Relaxed structures from a DFT study of RhCl3 adsorbed on Si-terminated MnP-type RhSi(011) (axes b < a < c) precovered with 3.8 N(CH3)2 per nm²

They can include metastable forms and reference structures, such as a clean host or a free molecule. Learned potentials proposed many of the starting structures, and made any amorphous part.

A slab (C12Cl3H36N6Rh49Si48), relaxed in rev-vdW-DF2 with the first 48 atoms held:
154
Lattice="13.2151 0 0 -5.5688 11.9845 0 0 0 25" pbc="T T F"
Si 12.645 1.027 6
Si 5.431 1.414 6
Si 7.949 4.023 6
Si 0.735 4.41 6
Si 3.253 7.019 6
Si 9.255 7.406 6
Si -1.443 10.016 6
Si 4.559 10.403 6
Rh 10.353 0.718 6.726
Rh 1.421 2.201 6.726
Rh 5.657 3.714 6.726
Rh 9.94 5.197 6.726
Rh 0.961 6.71 6.726
Rh 5.244 8.194 6.726
Rh -3.735 9.707 6.726
Rh 0.548 11.19 6.726
Rh 3.475 0.243 6.992
Rh 7.711 1.756 6.992
Rh -1.221 3.239 6.992
Rh 3.015 4.752 6.992
Rh 7.298 6.235 6.992
Rh -1.681 7.748 6.992
Rh 2.602 9.231 6.992
Rh 6.838 10.744 6.992
Si 3.701 2.543 7.718
Si 9.702 2.93 7.718
Si -0.995 5.539 7.718
Si 5.006 5.926 7.718
Si 7.524 8.535 7.718
Si 0.31 8.922 7.718
Si 2.828 11.531 7.718
Si -4.386 11.918 7.718
Si 0.161 2.173 8.795
Si 6.162 2.559 8.795
Si 8.68 5.169 8.795
Si 1.466 5.556 8.795
Si 3.984 8.165 8.795
Si -3.23 8.552 8.795
Si -0.712 11.161 8.795
Si 5.289 11.548 8.795
Rh 6.848 0.35 9.521
Rh 11.084 1.863 9.521
Rh 2.152 3.346 9.521
Rh 6.388 4.859 9.521
Rh -2.544 6.343 9.521
Rh 1.692 7.856 9.521
Rh 5.975 9.339 9.521
Rh -3.004 10.852 9.521
Rh 4.238 1.403 9.731
Rh 8.433 2.928 9.746
Rh -0.457 4.393 9.71
Rh 3.74 5.929 9.728
Rh 8.059 7.38 9.723
Rh -0.939 8.938 9.741
Rh 3.361 10.386 9.716
Rh 7.556 11.916 9.703
Si 1.925 1.095 10.447
Si 8.228 9.702 10.446
Si 9.103 0.725 10.503
Si 4.426 3.722 10.492
Si 10.467 4.079 10.471
Si -0.274 6.71 10.485
Si 5.775 7.062 10.496
Si 1.067 10.064 10.492
Si 5.674 0.396 11.604
Si 11.644 0.803 11.705
Si 0.952 3.412 11.703
Si 6.951 3.82 11.699
Si 9.482 6.398 11.723
Si 2.255 6.772 11.726
Si 4.773 9.39 11.711
Si -2.406 9.752 11.656
Rh 3.335 0.132 12.182
Rh -1.383 3.155 12.181
Rh 3.033 4.546 12.234
Rh 7.131 6.165 12.248
Rh -1.667 7.561 12.219
Rh 2.42 9.122 12.169
Rh 6.831 10.552 12.184
Rh 7.697 1.553 12.283
Rh 0.7 1.112 12.412
Rh 9.211 4.118 12.429
Rh 0.302 5.583 12.435
Rh 8.805 8.59 12.4
Rh 4.12 11.575 12.42
Rh 5.001 2.553 12.456
Rh 4.524 7.131 12.45
Rh -0.175 10.192 12.548
Si -4.149 10.89 13.093
Si 2.679 2.311 13.227
Si 9.959 1.941 13.296
Si 5.214 4.947 13.301
Si -1.972 5.302 13.286
Si 0.515 7.947 13.309
Si 6.524 8.337 13.347
Si 1.912 11.153 13.409
Cl 5.88 1.505 14.56
Rh -1.231 11.785 14.594
H 4.329 10.939 14.706
H 12.294 1.19 14.755
H 7.58 4.556 14.798
H 2.713 7.119 14.944
N 10.274 1.747 15.004
N 5.489 4.711 15.005
N -2.19 5.383 15.014
H 9.329 6.634 14.969
N 0.708 7.745 15.028
N 6.393 8.607 15.068
Cl -3.064 10.521 15.085
H 7.32 10.502 15.099
N 2.248 11.013 15.114
Cl 2.195 2.189 15.315
H -0.668 3.957 15.287
H -1.307 8.247 15.345
H 5.26 6.883 15.442
C 11.537 1.281 15.549
H 8.258 2.04 15.513
H 3.446 4.65 15.487
C 3.599 10.61 15.472
C 6.806 4.566 15.583
H 3.688 9.514 15.556
C 9.977 6.118 15.695
C 1.899 7.238 15.676
C 6.994 9.715 15.789
C -1.334 4.599 15.883
C -0.405 7.998 15.923
H 0.286 10.854 15.874
H 11.414 0.295 16.029
C 9.242 1.98 15.996
C 4.424 4.539 15.972
C 5.714 7.715 15.987
H 1.708 6.253 16.145
H 6.864 3.622 16.152
C 1.335 10.965 16.233
H 11.935 1.972 16.311
H 7.037 5.392 16.282
H 9.351 5.431 16.294
H 4.47 3.537 16.436
H -2.828 6.877 16.387
H 7.857 9.382 16.398
H 3.9 11.065 16.432
H -0.7 5.234 16.529
H -0.615 7.116 16.549
H 2.248 7.923 16.472
H 4.927 8.254 16.547
H 6.253 10.157 16.48
H 9.415 2.918 16.559
H 11.276 3.962 16.551
H -0.197 8.838 16.608
H 9.212 1.158 16.733
H 6.421 7.314 16.739
H 4.503 5.292 16.782
H 1.551 10.094 16.877
H 1.39 11.877 16.858

A slab (C12Cl3H36N6Rh49Si48), relaxed in rev-vdW-DF2 with the first 48 atoms held:
154
Lattice="13.2151 0 0 -5.5688 11.9845 0 0 0 25" pbc="T T F"
Si 12.645 1.027 6
Si 5.431 1.414 6
Si 7.949 4.023 6
Si 0.735 4.41 6
Si 3.253 7.019 6
Si 9.255 7.406 6
Si -1.443 10.016 6
Si 4.559 10.403 6
Rh 10.353 0.718 6.726
Rh 1.421 2.201 6.726
Rh 5.657 3.714 6.726
Rh 9.94 5.197 6.726
Rh 0.961 6.71 6.726
Rh 5.244 8.194 6.726
Rh -3.735 9.707 6.726
Rh 0.548 11.19 6.726
Rh 3.475 0.243 6.992
Rh 7.711 1.756 6.992
Rh -1.221 3.239 6.992
Rh 3.015 4.752 6.992
Rh 7.298 6.235 6.992
Rh -1.681 7.748 6.992
Rh 2.602 9.231 6.992
Rh 6.838 10.744 6.992
Si 3.701 2.543 7.718
Si 9.702 2.93 7.718
Si -0.995 5.539 7.718
Si 5.006 5.926 7.718
Si 7.524 8.535 7.718
Si 0.31 8.922 7.718
Si 2.828 11.531 7.718
Si -4.386 11.918 7.718
Si 0.161 2.173 8.795
Si 6.162 2.559 8.795
Si 8.68 5.169 8.795
Si 1.466 5.556 8.795
Si 3.984 8.165 8.795
Si -3.23 8.552 8.795
Si -0.712 11.161 8.795
Si 5.289 11.548 8.795
Rh 6.848 0.35 9.521
Rh 11.084 1.863 9.521
Rh 2.152 3.346 9.521
Rh 6.388 4.859 9.521
Rh -2.544 6.343 9.521
Rh 1.692 7.856 9.521
Rh 5.975 9.339 9.521
Rh -3.004 10.852 9.521
Rh 4.24 1.398 9.707
Rh 8.431 2.934 9.705
Rh -0.459 4.388 9.702
Rh 3.738 5.93 9.717
Rh 8.057 7.396 9.727
Rh -0.955 8.916 9.74
Rh 3.367 10.383 9.726
Rh 7.559 11.909 9.728
Si 1.948 1.082 10.445
Si 10.463 4.069 10.425
Si 9.111 0.721 10.464
Si 4.414 3.711 10.478
Si -0.219 6.672 10.505
Si 5.763 7.077 10.475
Si 8.254 9.688 10.548
Si 1.084 10.063 10.477
Si 9.424 6.438 11.635
Si 5.659 0.451 11.708
Si 11.655 0.791 11.699
Si 0.961 3.479 11.706
Si 6.911 3.816 11.717
Si 2.244 6.815 11.708
Si 4.795 9.419 11.723
Si -2.453 9.814 11.68
Rh -1.384 3.17 12.145
Rh -1.688 7.557 12.146
Rh 3.311 0.19 12.172
Rh 7.707 1.591 12.181
Rh 3.031 4.585 12.198
Rh 7.113 6.171 12.215
Rh 2.423 9.189 12.253
Rh 6.875 10.568 12.268
Rh 0.7 1.176 12.383
Rh 9.187 4.123 12.379
Rh 4.495 7.144 12.414
Rh -0.195 10.16 12.408
Rh 4.136 11.622 12.433
Rh 4.977 2.616 12.461
Rh 0.322 5.686 12.61
Rh 8.855 8.589 12.572
Si -2.089 5.199 13.157
Si 9.876 1.946 13.283
Si 2.689 2.304 13.319
Si 5.201 4.966 13.294
Si 0.489 8.041 13.31
Si 6.534 8.316 13.327
Si -4.136 11.017 13.322
Si 1.857 11.354 13.304
H 6.272 1.521 14.724
Rh -1.322 6.613 14.682
H 4.659 9.874 14.804
H -1.769 11.629 14.81
H 0.335 1.95 14.853
Cl -3.312 7.777 14.869
H 11.176 0.079 14.959
N 10.276 1.978 14.979
N 2.394 2.358 15.031
N 5.327 4.956 15.029
N 6.139 8.398 15.032
N -3.767 10.975 15.018
N 1.656 11.647 15.013
H 7.111 3.865 15.074
Cl 0.435 5.116 15.151
H 9.581 3.951 15.259
H 3.255 5.238 15.433
C 6.726 0.921 15.529
H 4.366 2.833 15.517
Cl 0.371 8.379 15.492
H 7.551 10.275 15.544
C -2.416 11.106 15.534
C 1.112 2.043 15.631
H 4.244 6.692 15.629
H 7.494 6.883 15.56
C 5.155 9.295 15.596
C 10.916 0.877 15.67
H 2.551 9.858 15.651
H -1.976 10.112 15.737
C 10.07 3.142 15.823
C 6.402 4.332 15.775
C 4.241 5.599 15.771
H 7.541 1.521 15.981
C 3.433 2.553 16.017
C 6.82 7.605 16.035
C -4.707 10.522 16.018
H 4.381 8.729 16.149
C 2.193 10.806 16.062
H 1.163 1.099 16.194
H 11.842 1.218 16.168
H 11.031 3.529 16.213
H 5.963 0.735 16.31
H 0.804 2.846 16.323
H 5.613 10.003 16.315
H 6.966 5.051 16.392
H 10.259 0.454 16.454
H 6.023 3.546 16.456
H -4.32 9.628 16.536
H -2.425 11.674 16.482
H 3.612 1.631 16.6
H 3.033 11.31 16.578
H 9.423 2.89 16.686
H 3.152 3.345 16.732
H 6.092 7.069 16.665
H 7.421 8.242 16.709
H 4.339 5.385 16.846
H 1.421 10.586 16.821
H -4.882 11.3 16.788

A slab (C12Cl3H36N6Rh49Si48), relaxed in rev-vdW-DF2 with the first 48 atoms held:
154
Lattice="13.2151 0 0 -5.5688 11.9845 0 0 0 25" pbc="T T F"
Si 12.645 1.027 6
Si 5.431 1.414 6
Si 7.949 4.023 6
Si 0.735 4.41 6
Si 3.253 7.019 6
Si 9.255 7.406 6
Si -1.443 10.016 6
Si 4.559 10.403 6
Rh 10.353 0.718 6.726
Rh 1.421 2.201 6.726
Rh 5.657 3.714 6.726
Rh 9.94 5.197 6.726
Rh 0.961 6.71 6.726
Rh 5.244 8.194 6.726
Rh -3.735 9.707 6.726
Rh 0.548 11.19 6.726
Rh 3.475 0.243 6.992
Rh 7.711 1.756 6.992
Rh -1.221 3.239 6.992
Rh 3.015 4.752 6.992
Rh 7.298 6.235 6.992
Rh -1.681 7.748 6.992
Rh 2.602 9.231 6.992
Rh 6.838 10.744 6.992
Si 3.701 2.543 7.718
Si 9.702 2.93 7.718
Si -0.995 5.539 7.718
Si 5.006 5.926 7.718
Si 7.524 8.535 7.718
Si 0.31 8.922 7.718
Si 2.828 11.531 7.718
Si -4.386 11.918 7.718
Si 0.161 2.173 8.795
Si 6.162 2.559 8.795
Si 8.68 5.169 8.795
Si 1.466 5.556 8.795
Si 3.984 8.165 8.795
Si -3.23 8.552 8.795
Si -0.712 11.161 8.795
Si 5.289 11.548 8.795
Rh 6.848 0.35 9.521
Rh 11.084 1.863 9.521
Rh 2.152 3.346 9.521
Rh 6.388 4.859 9.521
Rh -2.544 6.343 9.521
Rh 1.692 7.856 9.521
Rh 5.975 9.339 9.521
Rh -3.004 10.852 9.521
Rh 4.229 1.391 9.726
Rh 8.436 2.923 9.738
Rh -0.462 4.381 9.724
Rh 3.746 5.927 9.727
Rh 8.053 7.375 9.717
Rh -0.953 8.93 9.712
Rh 3.368 10.392 9.732
Rh 7.569 11.948 9.729
Si -0.264 6.697 10.442
Si 8.248 9.721 10.408
Si 1.93 1.089 10.527
Si 4.421 3.705 10.472
Si 10.473 4.049 10.48
Si 5.763 7.067 10.501
Si 1.073 10.085 10.466
Si 9.127 0.699 10.562
Si 5.648 0.421 11.7
Si 11.611 0.822 11.684
Si 0.951 3.389 11.699
Si 6.955 3.804 11.714
Si 9.455 6.394 11.664
Si 2.324 6.783 11.681
Si 4.768 9.441 11.662
Si -2.444 9.806 11.671
Rh -1.693 7.563 12.144
Rh 6.837 10.563 12.118
Rh -1.4 3.16 12.244
Rh 3.021 4.572 12.202
Rh 7.127 6.171 12.243
Rh 2.418 9.154 12.202
Rh 3.303 0.184 12.251
Rh 7.721 1.568 12.271
Rh 8.797 8.583 12.335
Rh 4.997 2.614 12.446
Rh 9.223 4.141 12.43
Rh 0.299 5.604 12.432
Rh -0.21 10.116 12.416
Rh 0.672 1.119 12.54
Rh 4.553 7.182 12.485
Rh 4.14 11.595 12.62
Si 0.521 7.923 13.018
Si -4.123 10.877 13.248
Si 2.709 2.323 13.329
Si 5.205 4.928 13.303
Si -1.997 5.33 13.262
Si 6.567 8.375 13.292
Si 1.811 11.305 13.287
Si 9.898 1.999 13.434
H -3.658 8.28 14.535
H 0.522 3.577 14.701
H 8.791 5.988 14.698
Cl 12.781 0.714 14.784
Rh 7.033 10.139 14.782
Cl 4.701 10.438 14.83
H 5.902 1.081 14.861
N -2.322 5.856 14.898
N 1.242 11.182 14.939
N 2.445 2.771 14.996
N 5.491 5.001 15.019
N -4.02 10.329 14.992
H 6.926 3.459 15.069
N 9.896 2.171 15.172
H 4.26 6.712 15.177
H -2.246 9.176 15.17
H 11.602 3.395 15.325
H -0.316 6.311 15.333
C -3.341 9.049 15.256
H 2.078 9.28 15.293
H 8.279 0.859 15.426
C 5.946 0.203 15.524
C 1.276 3.471 15.493
C 9.553 5.773 15.467
H 4.399 2.25 15.555
H -0.651 11.804 15.649
C 6.441 4.181 15.745
H 1.756 0.32 15.771
H 1.557 4.481 15.85
C 4.964 6.121 15.789
C 1.497 10.052 15.816
H 9.336 4.773 15.872
C -1.278 6.181 15.853
C 8.999 1.416 16.028
C 3.472 2.623 16.005
C 10.929 2.811 15.962
H 5.767 6.799 16.134
C -3.6 11.272 16.057
H 7.222 4.815 16.2
H 0.546 9.605 16.167
H -2.515 11.152 16.214
H 0.818 2.919 16.335
H 9.436 6.505 16.282
H -3.615 8.716 16.268
H -1.516 7.116 16.392
H 6.318 0.528 16.514
H 11.526 2.054 16.499
H 3.687 3.595 16.483
H 9.568 0.693 16.641
H 5.956 3.625 16.569
H -1.148 5.383 16.609
H 8.457 2.098 16.711
H 10.475 3.47 16.723
H 4.415 5.76 16.68
H 2.076 10.37 16.703
H 3.154 1.918 16.798
Cl 6.962 9.171 16.945
H -4.129 11.022 16.989

A slab (C12Cl3H36N6Rh49Si48), relaxed in rev-vdW-DF2 with the first 48 atoms held:
154
Lattice="13.2151 0 0 -5.5688 11.9845 0 0 0 25" pbc="T T F"
Si 12.645 1.027 6
Si 5.431 1.414 6
Si 7.949 4.023 6
Si 0.735 4.41 6
Si 3.253 7.019 6
Si 9.255 7.406 6
Si -1.443 10.016 6
Si 4.559 10.403 6
Rh 10.353 0.718 6.726
Rh 1.421 2.201 6.726
Rh 5.657 3.714 6.726
Rh 9.94 5.197 6.726
Rh 0.961 6.71 6.726
Rh 5.244 8.194 6.726
Rh -3.735 9.707 6.726
Rh 0.548 11.19 6.726
Rh 3.475 0.243 6.992
Rh 7.711 1.756 6.992
Rh -1.221 3.239 6.992
Rh 3.015 4.752 6.992
Rh 7.298 6.235 6.992
Rh -1.681 7.748 6.992
Rh 2.602 9.231 6.992
Rh 6.838 10.744 6.992
Si 3.701 2.543 7.718
Si 9.702 2.93 7.718
Si -0.995 5.539 7.718
Si 5.006 5.926 7.718
Si 7.524 8.535 7.718
Si 0.31 8.922 7.718
Si 2.828 11.531 7.718
Si -4.386 11.918 7.718
Si 0.161 2.173 8.795
Si 6.162 2.559 8.795
Si 8.68 5.169 8.795
Si 1.466 5.556 8.795
Si 3.984 8.165 8.795
Si -3.23 8.552 8.795
Si -0.712 11.161 8.795
Si 5.289 11.548 8.795
Rh 6.848 0.35 9.521
Rh 11.084 1.863 9.521
Rh 2.152 3.346 9.521
Rh 6.388 4.859 9.521
Rh -2.544 6.343 9.521
Rh 1.692 7.856 9.521
Rh 5.975 9.339 9.521
Rh -3.004 10.852 9.521
Rh 4.237 1.395 9.716
Rh 8.432 2.927 9.729
Rh -0.455 4.394 9.723
Rh 3.749 5.936 9.741
Rh 8.053 7.38 9.728
Rh -0.961 8.922 9.712
Rh 3.372 10.389 9.706
Rh 7.562 11.927 9.71
Si 8.232 9.713 10.449
Si 1.064 10.088 10.422
Si 9.115 0.717 10.5
Si 1.935 1.082 10.473
Si 4.418 3.717 10.483
Si 10.468 4.064 10.469
Si -0.283 6.704 10.464
Si 5.754 7.074 10.543
Si 2.294 6.762 11.646
Si 5.65 0.413 11.688
Si 11.636 0.81 11.729
Si 0.969 3.407 11.728
Si 6.953 3.805 11.713
Si 9.459 6.399 11.707
Si 4.795 9.399 11.681
Si -2.446 9.796 11.692
Rh 2.436 9.14 12.1
Rh 3.306 0.162 12.182
Rh 7.725 1.561 12.249
Rh -1.377 3.159 12.206
Rh 3.028 4.543 12.231
Rh -1.684 7.554 12.19
Rh 6.841 10.565 12.179
Rh 7.118 6.175 12.263
Rh 0.691 1.119 12.439
Rh 5.004 2.582 12.416
Rh 9.226 4.134 12.43
Rh 0.32 5.62 12.448
Rh 8.821 8.599 12.389
Rh -0.177 10.094 12.386
Rh 4.116 11.581 12.462
Rh 4.485 7.127 12.571
Si 0.509 7.917 13.177
Si 1.818 11.27 13.219
Si 9.922 1.957 13.318
Si 2.724 2.293 13.284
Si 5.245 4.908 13.333
Si -1.976 5.284 13.29
Si 6.578 8.371 13.332
Si -4.185 10.902 13.286
H -2.59 8.989 14.72
Rh 1.642 9.177 14.735
H 7.443 3.771 14.794
Cl 3.292 7.546 14.768
H 5.884 10.73 14.819
H 8.969 5.54 14.928
N 10.128 1.909 15.044
N 2.613 2.338 15.02
H -1.127 2.646 14.953
N 5.483 4.521 15.024
N -2.152 5.622 14.985
N 6.39 8.69 15.031
N -3.813 10.695 14.978
H 0.945 3.603 15.08
Cl 0.715 11.381 15.242
H -0.091 5.979 15.286
H 8.189 1.2 15.444
H 0.537 0.328 15.532
H 3.611 0.522 15.501
C -3.054 9.58 15.524
C 5.756 9.9 15.534
H 4.638 1.962 15.552
C 6.706 3.977 15.584
H 3.516 5.038 15.56
H 6.851 6.718 15.576
C 11.381 2.238 15.69
C 9.786 5.584 15.665
H 4.671 9.739 15.695
C 3.622 1.591 15.769
C 1.595 3.046 15.772
C -1.031 5.932 15.858
C 9.145 1.351 15.957
C 4.47 4.779 16.032
C 6.544 7.664 16.043
C -4.455 11.5 15.997
H 11.832 1.336 16.149
H 6.499 3.029 16.116
H -3.713 8.909 16.11
H -2.251 9.943 16.193
H 7.157 4.672 16.319
H 9.7 4.706 16.335
H 9.653 6.493 16.281
H 9.475 0.38 16.374
H 0.964 2.354 16.359
H -1.168 6.904 16.361
H 11.234 2.983 16.495
H 2.032 3.774 16.478
H 6.197 10.192 16.501
H -0.911 5.156 16.639
H 5.595 7.503 16.585
H 8.072 10.885 16.604
H 4.333 3.891 16.67
H 4.763 5.614 16.693
H -3.715 11.937 16.688
H 8.978 2.04 16.806
H 7.311 7.956 16.786
H 3.442 1.688 16.851
Cl 1.171 8.589 16.939

A slab (C12Cl3H36N6Rh49Si48, net moment 1.4 μB), relaxed in rev-vdW-DF2 with the first 48 atoms held:
154
Lattice="13.2151 0 0 -5.5688 11.9845 0 0 0 25" pbc="T T F"
Si 12.645 1.027 6
Si 5.431 1.414 6
Si 7.949 4.023 6
Si 0.735 4.41 6
Si 3.253 7.019 6
Si 9.255 7.406 6
Si -1.443 10.016 6
Si 4.559 10.403 6
Rh 10.353 0.718 6.726
Rh 1.421 2.201 6.726
Rh 5.657 3.714 6.726
Rh 9.94 5.197 6.726
Rh 0.961 6.71 6.726
Rh 5.244 8.194 6.726
Rh -3.735 9.707 6.726
Rh 0.548 11.19 6.726
Rh 3.475 0.243 6.992
Rh 7.711 1.756 6.992
Rh -1.221 3.239 6.992
Rh 3.015 4.752 6.992
Rh 7.298 6.235 6.992
Rh -1.681 7.748 6.992
Rh 2.602 9.231 6.992
Rh 6.838 10.744 6.992
Si 3.701 2.543 7.718
Si 9.702 2.93 7.718
Si -0.995 5.539 7.718
Si 5.006 5.926 7.718
Si 7.524 8.535 7.718
Si 0.31 8.922 7.718
Si 2.828 11.531 7.718
Si -4.386 11.918 7.718
Si 0.161 2.173 8.795
Si 6.162 2.559 8.795
Si 8.68 5.169 8.795
Si 1.466 5.556 8.795
Si 3.984 8.165 8.795
Si -3.23 8.552 8.795
Si -0.712 11.161 8.795
Si 5.289 11.548 8.795
Rh 6.848 0.35 9.521
Rh 11.084 1.863 9.521
Rh 2.152 3.346 9.521
Rh 6.388 4.859 9.521
Rh -2.544 6.343 9.521
Rh 1.692 7.856 9.521
Rh 5.975 9.339 9.521
Rh -3.004 10.852 9.521
Rh 4.235 1.388 9.719
Rh 8.434 2.92 9.719
Rh -0.458 4.393 9.712
Rh 3.74 5.932 9.71
Rh 8.052 7.383 9.719
Rh -0.96 8.922 9.722
Rh 3.365 10.382 9.713
Rh 7.561 11.92 9.715
Si 4.426 3.708 10.442
Si 10.456 4.072 10.449
Si 9.115 0.703 10.487
Si 1.942 1.066 10.476
Si -0.266 6.717 10.48
Si 5.752 7.087 10.487
Si 8.231 9.712 10.465
Si 1.077 10.063 10.462
Si 5.651 0.415 11.713
Si 11.648 0.788 11.724
Si 0.955 3.409 11.699
Si 7.004 3.779 11.678
Si 9.438 6.436 11.672
Si 2.259 6.825 11.71
Si 4.774 9.412 11.72
Si -2.446 9.796 11.709
Rh 3.307 0.167 12.213
Rh 7.714 1.564 12.215
Rh -1.373 3.143 12.174
Rh 3.011 4.58 12.158
Rh 7.115 6.156 12.217
Rh -1.673 7.554 12.229
Rh 2.43 9.165 12.203
Rh 6.829 10.553 12.209
Rh 0.705 1.131 12.444
Rh 4.999 2.614 12.422
Rh 9.235 4.133 12.438
Rh 0.323 5.603 12.434
Rh 8.815 8.609 12.414
Rh -0.18 10.122 12.407
Rh 4.512 7.142 12.464
Rh 4.113 11.603 12.47
Si 5.213 4.931 13.042
Si -1.969 5.309 13.03
Si 9.9 1.927 13.303
Si 2.714 2.305 13.27
Si 0.538 7.958 13.311
Si 6.557 8.325 13.299
Si -4.206 10.906 13.316
Si 1.816 11.269 13.321
H 0.51 3.178 14.843
H -3.348 8.675 14.842
H -0.62 11.26 14.808
N 2.584 2.82 14.922
H 11.757 0.597 15.022
N 10.247 2.061 15.003
N 0.783 7.764 15.018
N 6.339 8.381 15.018
H 2.728 8.587 14.965
H 5.747 10.395 14.991
N -3.858 10.715 15.008
N 1.47 11.493 15.008
H 8.854 3.632 15.232
H 4.641 2.52 15.286
H 6.769 6.335 15.311
H -1.107 6.904 15.408
H 1.249 0.728 15.464
C 1.368 3.361 15.509
H 3.489 11.797 15.487
C -3.456 9.457 15.612
C 0.149 11.35 15.596
C 11.273 1.312 15.704
C 3.766 3.007 15.747
H 1.464 4.449 15.675
C 2.05 8.076 15.669
C 5.938 9.59 15.716
C 9.69 3.159 15.774
H 3.998 4.079 15.895
C -0.198 7.215 15.944
C 6.537 7.238 15.895
H 10.453 3.939 15.978
H 2.542 7.155 16.034
C -3.974 11.8 15.965
C 2.512 11.75 15.986
H 12.048 1.991 16.101
H -2.484 9.569 16.131
H 5.478 0.249 16.217
H 0.092 10.452 16.242
H 5.022 9.404 16.307
H -4.199 9.113 16.356
H 6.723 9.929 16.419
H 2.566 0.029 16.452
H 7.904 0.723 16.513
H 1.172 2.897 16.494
H 0.223 6.356 16.496
H 5.633 7.05 16.508
H 10.851 0.753 16.562
H 7.379 7.416 16.591
H 1.892 8.721 16.552
H 9.305 2.799 16.745
H -0.483 7.974 16.698
H 2.549 10.944 16.742
H 3.61 2.574 16.751
H -4.7 11.544 16.761
Cl 5.727 4.433 18.386
Cl 2.418 5.273 18.404
Rh 4.403 6.2 18.746
Cl 3.788 8.345 18.852

A slab (C12H36N6Rh48Si48), relaxed in rev-vdW-DF2 with the first 48 atoms held:
150
Lattice="13.2151 0 0 -5.5688 11.9845 0 0 0 25" pbc="T T F"
Si 12.645 1.027 6
Si 5.431 1.414 6
Si 7.949 4.023 6
Si 0.735 4.41 6
Si 3.253 7.019 6
Si 9.255 7.406 6
Si -1.443 10.016 6
Si 4.559 10.403 6
Rh 10.353 0.718 6.726
Rh 1.421 2.201 6.726
Rh 5.657 3.714 6.726
Rh 9.94 5.197 6.726
Rh 0.961 6.71 6.726
Rh 5.244 8.194 6.726
Rh -3.735 9.707 6.726
Rh 0.548 11.19 6.726
Rh 3.475 0.243 6.992
Rh 7.711 1.756 6.992
Rh -1.221 3.239 6.992
Rh 3.015 4.752 6.992
Rh 7.298 6.235 6.992
Rh -1.681 7.748 6.992
Rh 2.602 9.231 6.992
Rh 6.838 10.744 6.992
Si 3.701 2.543 7.718
Si 9.702 2.93 7.718
Si -0.995 5.539 7.718
Si 5.006 5.926 7.718
Si 7.524 8.535 7.718
Si 0.31 8.922 7.718
Si 2.828 11.531 7.718
Si -4.386 11.918 7.718
Si 0.161 2.173 8.795
Si 6.162 2.559 8.795
Si 8.68 5.169 8.795
Si 1.466 5.556 8.795
Si 3.984 8.165 8.795
Si -3.23 8.552 8.795
Si -0.712 11.161 8.795
Si 5.289 11.548 8.795
Rh 6.848 0.35 9.521
Rh 11.084 1.863 9.521
Rh 2.152 3.346 9.521
Rh 6.388 4.859 9.521
Rh -2.544 6.343 9.521
Rh 1.692 7.856 9.521
Rh 5.975 9.339 9.521
Rh -3.004 10.852 9.521
Rh 4.231 1.393 9.709
Rh 8.433 2.933 9.723
Rh -0.462 4.384 9.712
Rh 3.741 5.923 9.71
Rh 8.06 7.384 9.714
Rh -0.955 8.925 9.715
Rh 3.361 10.383 9.729
Rh 7.561 11.921 9.708
Si -0.279 6.699 10.448
Si 9.128 0.727 10.474
Si 1.935 1.081 10.471
Si 4.422 3.712 10.469
Si 10.468 4.066 10.468
Si 5.77 7.067 10.475
Si 8.242 9.71 10.463
Si 1.059 10.067 10.475
Si 5.609 0.456 11.666
Si 11.648 0.817 11.721
Si 0.956 3.408 11.721
Si 6.946 3.817 11.725
Si 9.467 6.407 11.718
Si 2.301 6.761 11.67
Si 4.792 9.404 11.717
Si -2.436 9.816 11.718
Rh 3.3 0.177 12.198
Rh 7.719 1.578 12.224
Rh -1.388 3.159 12.21
Rh 3.013 4.556 12.19
Rh 7.129 6.161 12.211
Rh -1.693 7.583 12.175
Rh 2.436 9.132 12.239
Rh 6.846 10.567 12.188
Rh 0.689 1.133 12.428
Rh 4.996 2.616 12.432
Rh 9.224 4.143 12.426
Rh 0.288 5.604 12.439
Rh 4.523 7.126 12.429
Rh 8.818 8.595 12.41
Rh 4.14 11.596 12.436
Rh -0.159 10.157 12.495
Si 0.51 7.914 13.012
Si 1.854 11.334 13.017
Si 9.92 1.968 13.3
Si 2.713 2.303 13.293
Si 5.191 4.934 13.3
Si -1.978 5.282 13.296
Si 6.542 8.313 13.284
Si -4.184 10.918 13.275
H 0.802 3.679 14.891
H 4.445 9.477 14.86
H -2.24 9.597 14.922
N 10.052 1.854 15.036
N 2.501 2.451 15.022
H 12.059 2.466 15.029
H 7.103 3.617 14.959
N 5.381 4.822 15.032
H 8.978 5.299 14.963
N -2.158 5.57 15.005
N 6.321 8.533 15.002
N -3.981 10.773 15.003
H 8.086 1.164 15.33
H -0.147 6.118 15.292
H 3.735 6.094 15.348
H 4.216 1.29 15.394
H 8.247 7.782 15.352
H 7.404 11.725 15.355
C 1.542 3.35 15.635
C 5.214 9.243 15.612
C -2.81 10.203 15.642
C 11.286 2.141 15.74
C 6.478 4.146 15.694
C 9.794 5.407 15.694
C 9.007 1.343 15.902
C 3.514 1.948 15.931
C 4.552 5.62 15.914
C -1.071 5.973 15.873
C 7.372 8.136 15.916
C -4.854 11.542 15.868
H -2.132 10.978 16.049
H 1.145 0.54 16.137
H 2.029 4.252 16.052
H 5.55 10.194 16.071
H 7.116 4.864 16.245
H 11.652 1.241 16.27
H 9.586 6.29 16.326
H 9.311 0.393 16.387
H 4.093 2.772 16.384
H 6.11 3.403 16.428
H 9.788 4.517 16.354
H 5.137 6.417 16.408
H -1.309 6.922 16.393
H 4.739 8.637 16.407
H 1.005 2.845 16.462
H 11.146 2.934 16.5
H 7.693 8.982 16.549
H -3.112 9.546 16.481
H -0.869 5.205 16.646
H 7.043 7.322 16.591
H 8.778 2.07 16.705
H 4.106 4.995 16.712
H 3.056 1.37 16.756
H -5.06 10.992 16.805
